Relaxed crystal structures

ZrTiO4 (P2/c), relaxed in r2SCAN+rVV10:
{"group": "P2/c", "cell": {"a": 5.485, "b": 5.504, "c": 5.747, "beta": 117.85}, "sites": [["Zr", "2e", 0, 0.1333, 0.25], ["Ti", "2f", 0.5, 0.6221, 0.25], ["O", "4g", 0.2156, 0.1334, 0.6652], ["O", "4g", 0.6946, 0.6131, 0.6534]]}

ThO(CO3) (P-62c), relaxed in r2SCAN+rVV10:
{"group": "P-62c", "cell": {"a": 6.868, "c": 10.121}, "sites": [["Th", "6g", 0.338, 0, 0], ["C", "6h", 0.3251, 0.2871, 0.25], ["O", "2a", 0, 0, 0], ["O", "4f", "1/3", "2/3", 0.9613], ["O", "6h", 0.3226, 0.1003, 0.25], ["O", "12i", 0.3258, 0.3812, 0.1402]]}

PaO(BO3) (Pmma), relaxed in r2SCAN+rVV10:
{"group": "Pmma", "cell": {"a": 6.845, "b": 4.168, "c": 6.402}, "sites": [["Pa", "2e", 0.25, 0, 0.1542], ["B", "2e", 0.25, 0, 0.6963], ["O", "2e", 0.25, 0, 0.4865], ["O", "2f", 0.25, 0.5, 0.1415], ["O", "4i", 0.0831, 0, 0.8175]]}

TaO(BO3) (Imma), relaxed in r2SCAN+rVV10:
{"group": "Imma", "cell": {"a": 3.81, "b": 6.245, "c": 13.178}, "sites": [["Ta", "4e", 0, 0.25, 0.1465], ["B", "4e", 0, 0.25, 0.8992], ["O", "4e", 0, 0.25, 0.0051], ["O", "4e", 0, 0.25, 0.3133], ["O", "8h", 0, 0.9402, 0.1493]]}

PaO(BO3) (C2/m), relaxed in r2SCAN+rVV10:
{"group": "C2/m", "cell": {"a": 13.97, "b": 4.24, "c": 6.226, "beta": 110.53}, "sites": [["Pa", "4i", 0.138, 0, 0.9615], ["B", "4i", 0.1266, 0, 0.4008], ["O", "4i", 0.1817, 0.5, 0.978], ["O", "4i", 0.128, 0, 0.6196], ["O", "4i", 0.0352, 0, 0.2131], ["O", "4i", 0.2088, 0, 0.3316]]}

PaO(BO3) (Amm2), relaxed in r2SCAN+rVV10:
{"group": "Amm2", "cell": {"a": 4.166, "b": 34.035, "c": 6.385}, "sites": [["Pa", "2a", 0, 0, 0.154], ["Pa", "4d", 0, 0.1003, 0.8455], ["Pa", "4d", 0, 0.2021, 0.1489], ["B", "2a", 0, 0, 0.6962], ["B", "4d", 0, 0.1012, 0.302], ["B", "4d", 0, 0.1989, 0.6869], ["O", "2a", 0, 0, 0.4861], ["O", "2b", 0.5, 0, 0.141], ["O", "4d", 0, 0.0335, 0.8174], ["O", "4d", 0, 0.1014, 0.5123], ["O", "4e", 0.5, 0.1004, 0.8574], ["O", "4d", 0, 0.0673, 0.1828], ["O", "4d", 0, 0.1345, 0.1779], ["O", "4d", 0, 0.1946, 0.4775], ["O", "4e", 0.5, 0.2035, 0.1328], ["O", "4d", 0, 0.1675, 0.8222], ["O", "4d", 0, 0.2346, 0.7888]]}

PaO(BO3) (P-1), relaxed in r2SCAN+rVV10:
{"group": "P-1", "cell": {"a": 20.427, "b": 4.181, "c": 6.331, "alpha": 90.4, "beta": 97.24, "gamma": 86.04}, "sites": [["Pa", "2i", 0.0855, 0.9704, 0.8836], ["Pa", "2i", 0.2545, 0.9124, 0.2581], ["Pa", "2i", 0.4266, 0.7805, 0.0211], ["B", "2i", 0.0843, 0.9707, 0.3386], ["B", "2i", 0.2561, 0.8881, 0.8023], ["B", "2i", 0.4218, 0.8132, 0.469], ["O", "2i", 0.0847, 0.9656, 0.5503], ["O", "2i", 0.0856, 0.4703, 0.8948], ["O", "2i", 0.0278, 0.9919, 0.1944], ["O", "2i", 0.141, 0.954, 0.2408], ["O", "2i", 0.2552, 0.8989, 0.5912], ["O", "2i", 0.2543, 0.4123, 0.244], ["O", "2i", 0.1996, 0.9309, 0.9007], ["O", "2i", 0.3132, 0.8397, 0.9445], ["O", "2i", 0.4565, 0.2651, 0.0115], ["O", "2i", 0.4217, 0.7891, 0.6846], ["O", "2i", 0.3647, 0.9087, 0.333], ["O", "2i", 0.4725, 0.7406, 0.3507]]}

PaO(BO3) (P-1), relaxed in r2SCAN:
{"group": "P-1", "cell": {"a": 20.574, "b": 4.193, "c": 6.338, "alpha": 90.02, "beta": 96.91, "gamma": 84.74}, "sites": [["Pa", "2i", 0.0853, 0.9616, 0.8818], ["Pa", "2i", 0.2534, 0.8849, 0.2554], ["Pa", "2i", 0.4264, 0.7851, 0.0196], ["B", "2i", 0.0838, 0.9623, 0.3369], ["B", "2i", 0.2557, 0.8758, 0.8], ["B", "2i", 0.4217, 0.7971, 0.4673], ["O", "2i", 0.0843, 0.9619, 0.5487], ["O", "2i", 0.0855, 0.4616, 0.8919], ["O", "2i", 0.0277, 0.9876, 0.1937], ["O", "2i", 0.1402, 0.9372, 0.2384], ["O", "2i", 0.2544, 0.8782, 0.5887], ["O", "2i", 0.2536, 0.3848, 0.2419], ["O", "2i", 0.1993, 0.9097, 0.8988], ["O", "2i", 0.3128, 0.8414, 0.9413], ["O", "2i", 0.4557, 0.27, 0.0125], ["O", "2i", 0.4223, 0.7897, 0.6836], ["O", "2i", 0.3631, 0.8483, 0.3306], ["O", "2i", 0.4731, 0.7555, 0.3486]]}

CeThO4 (P63mc), relaxed in r2SCAN+rVV10:
{"group": "P6_3mc", "cell": {"a": 3.875, "c": 38.524}, "sites": [["Ce", "2b", "1/3", "2/3", 0.0262], ["Ce", "2a", 0, 0, 0.1916], ["Ce", "2b", "1/3", "2/3", 0.8575], ["Th", "2b", "1/3", "2/3", 0.6086], ["Th", "2b", "1/3", "2/3", 0.2745], ["Th", "2a", 0, 0, 0.4401], ["O", "2a", 0, 0, 0.0067], ["O", "2b", "1/3", "2/3", 0.546], ["O", "2b", "1/3", "2/3", 0.086], ["O", "2a", 0, 0, 0.1295], ["O", "2b", "1/3", "2/3", 0.6711], ["O", "2b", "1/3", "2/3", 0.2111], ["O", "2a", 0, 0, 0.2523], ["O", "2b", "1/3", "2/3", 0.7954], ["O", "2b", "1/3", "2/3", 0.3369], ["O", "2a", 0, 0, 0.377], ["O", "2b", "1/3", "2/3", 0.9179], ["O", "2b", "1/3", "2/3", 0.4608]]}

CeThO4 (P-3m1), relaxed in r2SCAN+rVV10:
{"group": "P-3m1", "cell": {"a": 3.869, "c": 32.152}, "sites": [["Th", "1a", 0, 0, 0], ["Th", "2d", "1/3", "2/3", 0.8008], ["Th", "2d", "1/3", "2/3", 0.4008], ["Ce", "2d", "1/3", "2/3", 0.0995], ["Ce", "2c", 0, 0, 0.298], ["Ce", "1b", 0, 0, 0.5], ["O", "2d", "1/3", "2/3", 0.0259], ["O", "2c", 0, 0, 0.0755], ["O", "2d", "1/3", "2/3", 0.8765], ["O", "2d", "1/3", "2/3", 0.1733], ["O", "2c", 0, 0, 0.2255], ["O", "2d", "1/3", "2/3", 0.7265], ["O", "2d", "1/3", "2/3", 0.3203], ["O", "2d", "1/3", "2/3", 0.6251], ["O", "2c", 0, 0, 0.4267], ["O", "2d", "1/3", "2/3", 0.4759]]}

ThO(CO3) (Pmma), relaxed in r2SCAN+rVV10:
{"group": "Pmma", "cell": {"a": 7.125, "b": 4.299, "c": 6.656}, "sites": [["Th", "2e", 0.25, 0, 0.1738], ["C", "2e", 0.25, 0, 0.7179], ["O", "2e", 0.25, 0, 0.5294], ["O", "2f", 0.25, 0.5, 0.1602], ["O", "4i", 0.0968, 0, 0.8221]]}

CeThO4 (P-3m1), relaxed in r2SCAN:
{"group": "P-3m1", "cell": {"a": 3.872, "c": 32.479}, "sites": [["Ce", "1a", 0, 0, 0], ["Ce", "2c", 0, 0, 0.203], ["Ce", "2d", "1/3", "2/3", 0.401], ["Th", "2d", "1/3", "2/3", 0.1044], ["Th", "2d", "1/3", "2/3", 0.698], ["Th", "1b", 0, 0, 0.5], ["O", "2d", "1/3", "2/3", 0.0236], ["O", "2d", "1/3", "2/3", 0.9212], ["O", "2c", 0, 0, 0.1301], ["O", "2d", "1/3", "2/3", 0.1789], ["O", "2d", "1/3", "2/3", 0.7731], ["O", "2c", 0, 0, 0.2762], ["O", "2d", "1/3", "2/3", 0.3277], ["O", "2d", "1/3", "2/3", 0.6229], ["O", "2c", 0, 0, 0.4249], ["O", "2d", "1/3", "2/3", 0.4742]]}

CeThO4 (I41/amd), relaxed in r2SCAN+rVV10:
{"group": "I4_1/amd", "origin": 2, "cell": {"a": 5.508, "c": 11.013}, "sites": [["Ce", "4a", 0, 0.75, 0.125], ["Th", "4b", 0, 0.25, 0.375], ["O", "16f", 0.245, 0, 0]]}
